Relaxed structures: amorphous La0.6Si0.4O1.46N0.16 on GaN

The learned potential PET-MAD made the insulator by melting and quenching. DFT then relaxed each cell, the stacks only partly.

A periodic stack with two interfaces, and hydrogen caps where the channel is cut (Ga120H18La24N128O65Si16), relaxed in r2SCAN:
371
Lattice="9.5674 5.5237 0 -9.5674 5.5237 0 0 0 47.4344" pbc="T T T"
Ga -1.56 2.735 0.143
Ga 1.614 2.791 0.084
Ga -9.516 5.506 0.073
Ga 0.051 5.53 0.083
Ga 6.423 5.519 0.054
Ga -6.345 5.568 0.085
Ga 1.614 8.265 0.248
N -4.769 4.601 0.61
N -1.564 4.598 0.623
N 1.658 4.628 0.642
N 4.815 4.593 0.57
N 3.247 7.335 0.604
N -3.182 7.352 0.586
N 6.357 7.376 0.636
N 0.05 1.834 0.704
N 3.216 1.869 0.696
N -7.923 4.622 0.687
N -0.001 7.354 0.749
N -1.556 10.104 0.661
Ga 0.01 1.841 2.632
Ga 3.196 1.848 2.623
Ga -7.967 4.614 2.634
Ga -4.777 4.596 2.567
Ga -1.594 4.611 2.592
Ga 1.611 4.614 2.585
Ga 4.78 4.601 2.555
Ga 3.216 7.348 2.566
Ga -3.188 7.363 2.555
Ga -0.013 7.363 2.647
Ga 6.362 7.368 2.588
Ga -1.591 10.116 2.597
N 0 0 3.237
N -4.784 2.762 3.237
N -1.595 2.762 3.237
N 1.595 2.762 3.237
N 4.784 2.762 3.237
N -6.378 5.524 3.237
N -3.189 5.524 3.237
N 0 5.524 3.237
N 3.189 5.524 3.237
N 6.378 5.524 3.237
N -1.595 8.286 3.237
N 1.595 8.286 3.237
Ga 0 0 5.194
Ga -4.784 2.762 5.194
Ga -1.595 2.762 5.194
Ga 1.595 2.762 5.194
Ga 4.784 2.762 5.194
Ga -6.378 5.524 5.194
Ga -3.189 5.524 5.194
Ga 0 5.524 5.194
Ga 3.189 5.524 5.194
Ga 6.378 5.524 5.194
Ga -1.595 8.286 5.194
Ga 1.595 8.286 5.194
N -3.189 1.841 5.835
N 0 1.841 5.835
N 3.189 1.841 5.835
N -7.973 4.603 5.835
N -4.784 4.603 5.835
N -1.595 4.603 5.835
N 1.595 4.603 5.835
N 4.784 4.603 5.835
N 7.973 4.603 5.835
N -3.189 7.365 5.835
N 0 7.365 5.835
N 3.189 7.365 5.835
Ga -3.189 1.841 7.792
Ga 0 1.841 7.792
Ga 3.189 1.841 7.792
Ga -7.973 4.603 7.792
Ga -4.784 4.603 7.792
Ga -1.595 4.603 7.792
Ga 1.595 4.603 7.792
Ga 4.784 4.603 7.792
Ga 7.973 4.603 7.792
Ga -3.189 7.365 7.792
Ga 0 7.365 7.792
Ga 3.189 7.365 7.792
N 0 0 8.432
N -4.784 2.762 8.432
N -1.595 2.762 8.432
N 1.595 2.762 8.432
N 4.784 2.762 8.432
N -6.378 5.524 8.432
N -3.189 5.524 8.432
N 0 5.524 8.432
N 3.189 5.524 8.432
N 6.378 5.524 8.432
N -1.595 8.286 8.432
N 1.595 8.286 8.432
Ga 0 0 10.389
Ga -4.784 2.762 10.389
Ga -1.595 2.762 10.389
Ga 1.595 2.762 10.389
Ga 4.784 2.762 10.389
Ga -6.378 5.524 10.389
Ga -3.189 5.524 10.389
Ga 0 5.524 10.389
Ga 3.189 5.524 10.389
Ga 6.378 5.524 10.389
Ga -1.595 8.286 10.389
Ga 1.595 8.286 10.389
N -3.189 1.841 11.029
N 0 1.841 11.029
N 3.189 1.841 11.029
N -7.973 4.603 11.029
N -4.784 4.603 11.029
N -1.595 4.603 11.029
N 1.595 4.603 11.029
N 4.784 4.603 11.029
N 7.973 4.603 11.029
N -3.189 7.365 11.029
N 0 7.365 11.029
N 3.189 7.365 11.029
H -3.189 1.841 12.049
H 0 1.841 12.049
H 3.189 1.841 12.049
H -7.973 4.603 12.049
H -1.595 4.603 12.049
H 4.784 4.603 12.049
H -3.189 7.365 12.049
H 0 7.365 12.049
H 3.189 7.365 12.049
H -3.189 1.841 16.009
H 0 1.841 16.009
H 3.189 1.841 16.009
H -7.973 4.603 16.009
H -1.595 4.603 16.009
H 4.784 4.603 16.009
H -3.189 7.365 16.009
H 0 7.365 16.009
H 3.189 7.365 16.009
N -3.189 1.841 17.029
N 0 1.841 17.029
N 3.189 1.841 17.029
N -7.973 4.603 17.029
N -4.784 4.603 17.029
N -1.595 4.603 17.029
N 1.595 4.603 17.029
N 4.784 4.603 17.029
N 7.973 4.603 17.029
N -3.189 7.365 17.029
N 0 7.365 17.029
N 3.189 7.365 17.029
Ga 0 0 17.669
Ga -4.784 2.762 17.669
Ga -1.595 2.762 17.669
Ga 1.595 2.762 17.669
Ga 4.784 2.762 17.669
Ga -6.378 5.524 17.669
Ga -3.189 5.524 17.669
Ga 0 5.524 17.669
Ga 3.189 5.524 17.669
Ga 6.378 5.524 17.669
Ga -1.595 8.286 17.669
Ga 1.595 8.286 17.669
N 0 0 19.626
N -4.784 2.762 19.626
N -1.595 2.762 19.626
N 1.595 2.762 19.626
N 4.784 2.762 19.626
N -6.378 5.524 19.626
N -3.189 5.524 19.626
N 0 5.524 19.626
N 3.189 5.524 19.626
N 6.378 5.524 19.626
N -1.595 8.286 19.626
N 1.595 8.286 19.626
Ga -3.189 1.841 20.266
Ga 0 1.841 20.266
Ga 3.189 1.841 20.266
Ga -7.973 4.603 20.266
Ga -4.784 4.603 20.266
Ga -1.595 4.603 20.266
Ga 1.595 4.603 20.266
Ga 4.784 4.603 20.266
Ga 7.973 4.603 20.266
Ga -3.189 7.365 20.266
Ga 0 7.365 20.266
Ga 3.189 7.365 20.266
N -3.189 1.841 22.223
N 0 1.841 22.223
N 3.189 1.841 22.223
N -7.973 4.603 22.223
N -4.784 4.603 22.223
N -1.595 4.603 22.223
N 1.595 4.603 22.223
N 4.784 4.603 22.223
N 7.973 4.603 22.223
N -3.189 7.365 22.223
N 0 7.365 22.223
N 3.189 7.365 22.223
Ga 0 0 22.863
Ga -4.784 2.762 22.863
Ga -1.595 2.762 22.863
Ga 1.595 2.762 22.863
Ga 4.784 2.762 22.863
Ga -6.378 5.524 22.863
Ga -3.189 5.524 22.863
Ga 0 5.524 22.863
Ga 3.189 5.524 22.863
Ga 6.378 5.524 22.863
Ga -1.595 8.286 22.863
Ga 1.595 8.286 22.863
N 0 0 24.82
N -4.784 2.762 24.82
N -1.595 2.762 24.82
N 1.595 2.762 24.82
N 4.784 2.762 24.82
N -6.378 5.524 24.82
N -3.189 5.524 24.82
N 0 5.524 24.82
N 3.189 5.524 24.82
N 6.378 5.524 24.82
N -1.595 8.286 24.82
N 1.595 8.286 24.82
Ga 0.019 7.366 25.346
Ga -0.024 1.847 25.444
Ga 3.196 1.852 25.436
Ga -1.607 4.596 25.407
Ga -3.206 7.368 25.393
Ga 1.602 10.105 25.448
Ga 1.576 4.6 25.519
Ga 4.774 4.614 25.515
Ga 3.191 7.345 25.525
Ga 6.363 7.364 25.497
Ga -1.579 10.124 25.511
Ga -4.782 4.626 25.554
N 0.075 7.347 27.211
N -1.693 4.577 27.299
N -3.244 7.439 27.277
N -0.148 1.833 27.378
N 3.178 1.917 27.363
N 1.638 10.026 27.378
N 1.426 4.545 27.53
N 4.757 4.639 27.479
N 3.186 7.278 27.485
N 6.298 7.351 27.453
N -4.8 4.728 27.626
N -1.5 10.07 27.56
Ga -1.528 8.091 27.873
Ga 1.489 2.606 28.035
Ga -1.727 2.817 28.049
Ga 4.784 2.793 28.028
Ga -0.228 5.614 27.95
Ga 6.411 5.505 28.108
Ga -9.383 5.562 28.071
Ga -6.539 5.655 28.102
Ga -3.052 5.701 28.11
Ga 1.579 8.173 28.055
Ga 4.717 8.322 28.155
Ga 3.054 5.399 28.28
N -1.56 6.592 29.312
N 1.535 0.913 29.456
O -1.899 3.067 29.876
O 1.296 7.909 29.868
O -4.58 8.116 29.871
O 6.627 5.395 29.966
O 4.521 8.379 29.991
N 2.823 4.935 30.139
La -2.484 8.565 30.734
La -0.82 1.42 31.087
La 2.846 2.557 31.063
La 0.417 5.511 31.133
La 4.601 6.112 31.076
La 2.346 9.269 31.287
O -0.654 9.968 31.577
O 0.59 3.157 31.69
La -3.483 3.903 31.684
O -5.689 5.41 31.986
N -1.701 5.392 32.368
O 3.75 7.807 32.49
O -2.154 2.338 32.76
O 5.33 4.592 32.897
O -2.966 7.851 32.928
Si -0.22 9.948 33.133
N 3.869 2.262 33.208
O 0.606 0.355 33.301
O 1.108 5.339 33.355
O 0.85 8.742 33.373
Si -5.466 6.111 33.467
Si -2.486 6.327 33.504
Si 5.244 3.111 33.596
La -0.49 3.704 33.998
N -3.954 5.648 34.088
La 2.483 6.917 34.211
O -1.403 9.903 34.215
O -6.643 5.666 34.552
Si -8.178 6.205 34.757
O -1.588 6.663 34.843
O 1.278 2.27 35.033
La 6.227 5.572 35.147
O 5.432 3.216 35.215
O 3.933 5.781 35.609
O -8.849 5.313 35.923
La -0.283 8.471 35.855
O -1.743 1.554 36.061
O -1.965 4.147 36.129
O 1.832 7.818 36.192
La 2.997 3.534 36.319
La -3.214 6.078 36.454
Si -2.317 2.791 36.931
O 6.87 4.603 37.303
O 1.667 4.999 37.348
O -3.869 2.635 37.418
La 3.143 6.817 37.792
O -1.282 6.877 37.759
La -0.335 0.503 37.855
O 1.585 2.215 38.066
O 4.294 4.686 38.118
O -4.161 7.898 38.169
O -0.155 9.234 38.178
Si 5.744 4.057 38.32
O -1.472 2.77 38.362
O -4.001 5.387 38.837
Si -0.497 7.799 38.82
La 0.371 4.512 39.143
O 0.887 7.103 39.324
Si -4.527 6.805 39.385
Si 1.937 1.778 39.588
O -6.104 6.743 39.673
La -3.455 3.249 39.757
O 6.273 4.24 39.862
O 0.874 0.612 40.032
O 4.159 7.385 40.044
O -1.348 8.086 40.234
O 1.624 3.005 40.601
O -3.782 7.3 40.728
O -1.454 3.835 40.819
Si -2.793 8.611 40.921
O 0.279 5.66 41.566
La 0.7 8.233 41.621
Si 4.067 7.257 41.666
Si -0.895 4.69 42.088
O 5.586 7.629 42.219
O 3.03 8.382 42.197
O 3.684 5.811 42.321
La 0.658 1.381 42.396
N -2.704 9.064 42.503
O -2.203 5.365 42.819
O 1.091 10.234 42.821
O -0.256 3.655 43.197
La 5.755 5.35 43.436
O 2.803 1.935 43.471
O -1.594 1.023 43.571
O 0.739 7.277 43.694
La 1.834 4.924 43.858
La -3.012 7.211 44.096
La -2.868 3.453 44.162
La 2.639 9.431 44.296
Si 3.067 1.918 45.052
Si -1.379 0.831 45.16
Si 0.156 7.378 45.207
O -4.85 2.956 45.423
O 3.398 5.435 45.4
O -3.136 5.312 45.528
O -5.004 8.038 45.501
N -1.362 7.991 45.522
O 6.796 5.593 45.641
O -6.508 5.894 45.649
O -0.03 0.13 45.656
O 1.874 2.836 45.681
O 0.342 5.8 45.694
O -1.489 2.373 45.752
O 1.376 8.29 45.863
Ga 3.236 5.519 47.226
Ga -4.787 2.778 47.271
Ga -3.169 5.5 47.346
Ga -4.774 8.273 47.414
Ga -1.558 8.264 47.37

A periodic stack with two interfaces, and hydrogen caps where the channel is cut (Ga120H18La24N128O65Si16), relaxed in r2SCAN:
371
Lattice="9.5674 5.5237 0 -9.5674 5.5237 0 0 0 46.4588" pbc="T T T"
Ga 1.61 2.724 0.009
Ga 6.387 5.472 0.001
Ga -0.051 5.573 0.039
Ga -3.203 5.492 0.126
Ga 4.8 8.272 0.12
Ga -0.01 11.027 0.133
Ga -6.381 5.495 0.21
N -1.591 4.56 0.634
N 1.579 4.618 0.571
N 4.787 4.552 0.594
N 6.384 7.318 0.633
N -3.162 7.356 0.621
N 3.192 7.355 0.633
N 1.581 10.053 0.642
N 0.003 1.829 0.673
N -6.36 7.353 0.67
N 0.027 7.389 0.654
N -1.609 10.108 0.705
N -4.781 4.573 0.772
Ga -0.001 1.846 2.602
Ga 3.198 1.852 2.603
Ga -1.591 4.592 2.592
Ga 1.593 4.607 2.564
Ga 4.786 4.591 2.559
Ga -3.188 7.375 2.575
Ga 0.006 7.377 2.587
Ga 3.179 7.366 2.584
Ga 6.386 7.355 2.591
Ga -1.602 10.121 2.621
Ga 1.587 10.103 2.599
Ga -4.78 4.598 2.67
N 0 0 3.237
N -4.784 2.762 3.237
N -1.595 2.762 3.237
N 1.595 2.762 3.237
N 4.784 2.762 3.237
N -6.378 5.524 3.237
N -3.189 5.524 3.237
N 0 5.524 3.237
N 3.189 5.524 3.237
N 6.378 5.524 3.237
N -1.595 8.286 3.237
N 1.595 8.286 3.237
Ga 0 0 5.194
Ga -4.784 2.762 5.194
Ga -1.595 2.762 5.194
Ga 1.595 2.762 5.194
Ga 4.784 2.762 5.194
Ga -6.378 5.524 5.194
Ga -3.189 5.524 5.194
Ga 0 5.524 5.194
Ga 3.189 5.524 5.194
Ga 6.378 5.524 5.194
Ga -1.595 8.286 5.194
Ga 1.595 8.286 5.194
N -3.189 1.841 5.835
N 0 1.841 5.835
N 3.189 1.841 5.835
N -7.973 4.603 5.835
N -4.784 4.603 5.835
N -1.595 4.603 5.835
N 1.595 4.603 5.835
N 4.784 4.603 5.835
N 7.973 4.603 5.835
N -3.189 7.365 5.835
N 0 7.365 5.835
N 3.189 7.365 5.835
Ga -3.189 1.841 7.791
Ga 0 1.841 7.791
Ga 3.189 1.841 7.791
Ga -7.973 4.603 7.791
Ga -4.784 4.603 7.791
Ga -1.595 4.603 7.791
Ga 1.595 4.603 7.791
Ga 4.784 4.603 7.791
Ga 7.973 4.603 7.791
Ga -3.189 7.365 7.791
Ga 0 7.365 7.791
Ga 3.189 7.365 7.791
N 0 0 8.432
N -4.784 2.762 8.432
N -1.595 2.762 8.432
N 1.595 2.762 8.432
N 4.784 2.762 8.432
N -6.378 5.524 8.432
N -3.189 5.524 8.432
N 0 5.524 8.432
N 3.189 5.524 8.432
N 6.378 5.524 8.432
N -1.595 8.286 8.432
N 1.595 8.286 8.432
Ga 0 0 10.389
Ga -4.784 2.762 10.389
Ga -1.595 2.762 10.389
Ga 1.595 2.762 10.389
Ga 4.784 2.762 10.389
Ga -6.378 5.524 10.389
Ga -3.189 5.524 10.389
Ga 0 5.524 10.389
Ga 3.189 5.524 10.389
Ga 6.378 5.524 10.389
Ga -1.595 8.286 10.389
Ga 1.595 8.286 10.389
N -3.189 1.841 11.029
N 0 1.841 11.029
N 3.189 1.841 11.029
N -7.973 4.603 11.029
N -4.784 4.603 11.029
N -1.595 4.603 11.029
N 1.595 4.603 11.029
N 4.784 4.603 11.029
N 7.973 4.603 11.029
N -3.189 7.365 11.029
N 0 7.365 11.029
N 3.189 7.365 11.029
H -3.189 1.841 12.049
H 0 1.841 12.049
H 3.189 1.841 12.049
H -7.973 4.603 12.049
H -1.595 4.603 12.049
H 4.784 4.603 12.049
H -3.189 7.365 12.049
H 0 7.365 12.049
H 3.189 7.365 12.049
H -3.189 1.841 16.009
H 0 1.841 16.009
H 3.189 1.841 16.009
H -7.973 4.603 16.009
H -1.595 4.603 16.009
H 4.784 4.603 16.009
H -3.189 7.365 16.009
H 0 7.365 16.009
H 3.189 7.365 16.009
N -3.189 1.841 17.029
N 0 1.841 17.029
N 3.189 1.841 17.029
N -7.973 4.603 17.029
N -4.784 4.603 17.029
N -1.595 4.603 17.029
N 1.595 4.603 17.029
N 4.784 4.603 17.029
N 7.973 4.603 17.029
N -3.189 7.365 17.029
N 0 7.365 17.029
N 3.189 7.365 17.029
Ga 0 0 17.669
Ga -4.784 2.762 17.669
Ga -1.595 2.762 17.669
Ga 1.595 2.762 17.669
Ga 4.784 2.762 17.669
Ga -6.378 5.524 17.669
Ga -3.189 5.524 17.669
Ga 0 5.524 17.669
Ga 3.189 5.524 17.669
Ga 6.378 5.524 17.669
Ga -1.595 8.286 17.669
Ga 1.595 8.286 17.669
N 0 0 19.626
N -4.784 2.762 19.626
N -1.595 2.762 19.626
N 1.595 2.762 19.626
N 4.784 2.762 19.626
N -6.378 5.524 19.626
N -3.189 5.524 19.626
N 0 5.524 19.626
N 3.189 5.524 19.626
N 6.378 5.524 19.626
N -1.595 8.286 19.626
N 1.595 8.286 19.626
Ga -3.189 1.841 20.266
Ga 0 1.841 20.266
Ga 3.189 1.841 20.266
Ga -7.973 4.603 20.266
Ga -4.784 4.603 20.266
Ga -1.595 4.603 20.266
Ga 1.595 4.603 20.266
Ga 4.784 4.603 20.266
Ga 7.973 4.603 20.266
Ga -3.189 7.365 20.266
Ga 0 7.365 20.266
Ga 3.189 7.365 20.266
N -3.189 1.841 22.223
N 0 1.841 22.223
N 3.189 1.841 22.223
N -7.973 4.603 22.223
N -4.784 4.603 22.223
N -1.595 4.603 22.223
N 1.595 4.603 22.223
N 4.784 4.603 22.223
N 7.973 4.603 22.223
N -3.189 7.365 22.223
N 0 7.365 22.223
N 3.189 7.365 22.223
Ga 0 0 22.863
Ga -4.784 2.762 22.863
Ga -1.595 2.762 22.863
Ga 1.595 2.762 22.863
Ga 4.784 2.762 22.863
Ga -6.378 5.524 22.863
Ga -3.189 5.524 22.863
Ga 0 5.524 22.863
Ga 3.189 5.524 22.863
Ga 6.378 5.524 22.863
Ga -1.595 8.286 22.863
Ga 1.595 8.286 22.863
N 0 0 24.82
N -4.784 2.762 24.82
N -1.595 2.762 24.82
N 1.595 2.762 24.82
N 4.784 2.762 24.82
N -6.378 5.524 24.82
N -3.189 5.524 24.82
N 0 5.524 24.82
N 3.189 5.524 24.82
N 6.378 5.524 24.82
N -1.595 8.286 24.82
N 1.595 8.286 24.82
Ga 3.183 1.851 25.417
Ga -4.773 4.602 25.448
Ga 1.601 4.603 25.443
Ga 4.781 4.611 25.43
Ga -3.179 7.364 25.447
Ga 3.186 7.369 25.446
Ga -3.174 1.841 25.476
Ga -0.001 1.837 25.478
Ga -1.61 4.602 25.471
Ga -0.001 7.383 25.505
Ga -1.586 10.125 25.481
Ga 1.584 10.121 25.472
N 3.164 1.87 27.34
N 0.007 1.855 27.429
N -4.766 4.595 27.398
N -1.639 4.624 27.439
N 1.609 4.619 27.382
N 4.768 4.643 27.355
N 7.998 4.622 27.412
N -3.179 7.378 27.352
N 3.206 7.384 27.377
N 1.595 10.118 27.434
N -3.132 1.85 27.46
N 0.02 7.407 27.512
Ga 4.777 2.79 27.917
Ga -6.375 5.543 27.9
Ga -4.752 2.76 28.002
Ga 1.603 2.773 28.021
Ga 0.003 5.532 27.962
Ga 3.191 5.549 28.004
Ga 6.385 5.503 28.008
Ga -0.001 0.01 28.142
Ga -1.55 2.789 28.102
Ga -3.227 5.585 28.078
Ga 1.657 8.299 28.111
Ga -1.629 8.328 28.179
O -6.208 5.8 29.719
N 4.771 2.757 29.799
O -0.079 5.234 29.778
O 6.202 5.229 29.832
O 4.8 7.964 29.833
O 1.445 3.028 29.889
O -9.349 5.528 29.938
O 3.133 5.812 29.878
O -1.275 2.893 30.027
O -3.576 5.799 29.951
O 2.175 8.311 30.007
N -1.942 8.39 30.01
Si 6.202 3.66 30.447
Si -4.937 6.637 30.364
Si 0.079 3.75 30.489
Si 3.43 7.321 30.492
La -7.834 4.947 31.321
La -1.377 6.579 31.399
La 3.237 3.864 31.545
La 6.598 7.079 31.574
O -5.454 6.78 31.887
N 5.65 3.863 32.048
O 0.313 4.089 32.032
O 3.828 7.164 32.051
O 0.582 7.123 32.734
O -2.639 5.45 33.021
O 7.396 5.566 33.212
Si 6.785 4.058 33.322
N -1.739 8.253 33.258
N -3.135 2.748 33.547
O -6.566 4.64 33.539
O 0.543 9.667 33.559
O 2.68 3.543 33.737
Si -0.151 8.18 33.769
La -4.262 6.994 33.919
N 1.164 1.152 34.24
Si -2.739 4.291 34.176
La 0.875 5.273 34.23
La 4.144 8.198 34.314
Si -7.909 5.083 34.362
O 5.958 3.725 34.719
Si 2.112 2.41 34.869
O -1.321 4.269 35.018
O -4.05 4.771 35.086
La -1.587 1.466 35.158
O 0.084 7.526 35.246
O 2.871 6.42 35.259
O -6.024 7.384 35.45
O 1.33 3.476 35.851
O 1.84 9.96 35.881
La 4.291 4.688 36.08
O 8.824 5.097 36.298
O 5.952 6.254 36.304
La -1.598 8.211 36.999
Si 0.695 10.573 37.022
La -5.511 5.733 37.22
O -1.588 2.376 37.335
O -3.436 6.924 37.392
La -0.437 4.247 37.503
O -8.097 6.348 37.528
La 2.097 7.602 37.531
O 3.846 3.253 38.023
O -5.821 3.572 38.066
O -0.134 6.554 38.124
O 0.533 9.377 38.091
O 3.592 5.816 38.272
La 6.802 6.509 38.572
O -2.382 9.417 38.917
Si 3.209 4.406 38.986
O 1.578 4.211 39.059
O -5.874 6.144 39.494
La -4.088 7.806 39.609
O -0.711 0.698 39.718
La 1.459 1.648 39.758
O -1.024 4.12 39.835
O 1.788 7.835 39.999
O -3.448 2.946 40.431
La -5.964 3.852 40.434
La -0.438 9.634 40.403
O 3.825 4.175 40.455
La 0.619 6.044 40.459
O -2.951 5.727 40.644
Si -2.396 4.191 40.699
O -7.97 5.116 41.178
O -3.952 8.279 41.889
O 1.639 2.473 42.035
O -1.988 3.942 42.287
O -0.479 7.257 42.35
O 8.238 5.039 42.497
O -4.995 4.783 42.642
O 3.874 7.263 42.551
O 1.808 5.578 42.665
La 3.743 3.719 42.829
La -2.948 6.71 42.947
La -3.283 1.98 43.003
La -7.916 5.996 43.246
La 0.103 3.815 43.38
Si 2.699 6.695 43.519
Si -0.068 7.419 43.929
Si -1.453 10.171 44.045
Si -4.93 4.559 44.216
N 1.57 7.785 44.35
O -4.753 8.064 44.515
N -1.311 8.497 44.536
O -1.601 2.636 44.577
O 6.722 5.36 44.604
O 3.458 5.69 44.613
O -0.426 5.924 44.645
O 1.618 2.612 44.655
O -4.708 3.015 44.723
O -0.14 10.92 44.746
O -6.3 5.179 44.842
O -3.605 5.338 44.787
Ga -4.775 8.22 46.314
Ga 1.629 8.226 46.296
Ga -1.591 2.704 46.399
Ga 3.22 5.516 46.441
Ga -1.572 8.295 46.448
